Relaxed point defects in Sr2GaTaO6 (I4/m)

Each is one defect in a periodic cell, named by the atoms that it adds and removes. Nearby atoms may have rearranged, and its site needn't be the most stable one. Unless it was free, the lattice is the bulk crystal's, which may come from another functional.

One O vacancy (Ga8O47Sr16Ta8), relaxed in r2SCAN:
79
Lattice="-11.1229 0 0 0 -11.1229 0 5.5614 5.5614 7.9267" pbc="T T T"
Ga -10.722 -10.782 0
O -4.063 -9.861 0
O -6.926 -9.666 0
O -1.27 -9.572 0
Ta -8.352 -8.318 0
Ta -2.782 -8.331 0
O -9.953 -7.193 0
O -4.364 -7.119 0
O -7.156 -6.844 0
O -1.581 -6.776 0
Ga -0.013 -5.567 0
Ga -5.536 -5.546 0
O -9.578 -4.357 0
O -4.028 -4.326 0
O -6.817 -4.062 0
O -1.235 -4.032 0
Ta -8.343 -2.791 0
Ta -2.752 -2.754 0
O -9.846 -1.536 0
O -4.323 -1.538 0
O -7.07 -1.286 0
O -1.551 -1.276 0
Ga -5.559 -0.012 0
Sr -0.01 -2.713 1.941
Sr -2.716 -0.001 1.927
O -8.437 -8.438 1.957
Sr -5.54 -8.352 1.992
O -2.79 -8.336 1.982
Sr -0.036 -8.314 2.044
O -5.595 -5.584 1.966
O -0.005 -5.586 1.983
Sr -8.337 -5.527 2.009
Sr -2.783 -5.534 1.973
O -8.345 -2.796 1.981
Sr -5.547 -2.781 1.955
O -2.777 -2.782 1.985
Sr -8.278 -0.046 2.038
O -5.561 0.014 1.984
O 0.014 0.004 2.012
O -6.818 -7.108 3.924
O -4.025 -6.807 3.948
O -4.329 -4.024 3.907
O 1.237 -4.013 3.946
O -6.81 -1.529 3.934
Ga -2.782 -8.341 3.963
O -1.248 -7.091 3.992
O 1.54 -6.804 3.955
Ta -5.559 -5.56 3.955
Ta 0.016 -5.549 3.961
O -7.105 -4.318 3.972
O -1.541 -4.321 3.967
Ga -2.787 -2.787 3.955
Ga 2.779 -2.78 3.964
O -1.256 -1.547 4.003
O -4.021 -1.243 3.972
O 1.537 -1.245 3.979
Ta -5.546 0.012 3.966
Ta 0.002 0.001 3.972
O -7.102 1.241 3.96
O -1.544 1.244 3.955
O -4.324 1.549 3.981
O 1.232 1.538 4.02
Ga 2.774 2.774 3.972
O -5.548 -5.558 5.915
Sr -2.717 -5.608 5.889
O 0.001 -5.548 5.942
Sr -5.597 -2.753 5.883
Sr 0.021 -2.791 5.935
O 2.772 -2.775 5.944
O -5.566 -0.025 5.944
Sr -2.776 0.034 5.918
O -2.784 2.766 5.946
O 2.784 2.78 5.942
Sr 2.846 -5.562 6
O -2.876 -2.876 5.97
O -0.034 -0.022 5.961
Sr 2.778 0.028 5.954
Sr -5.571 2.848 5.986
Sr 0.015 2.781 5.972
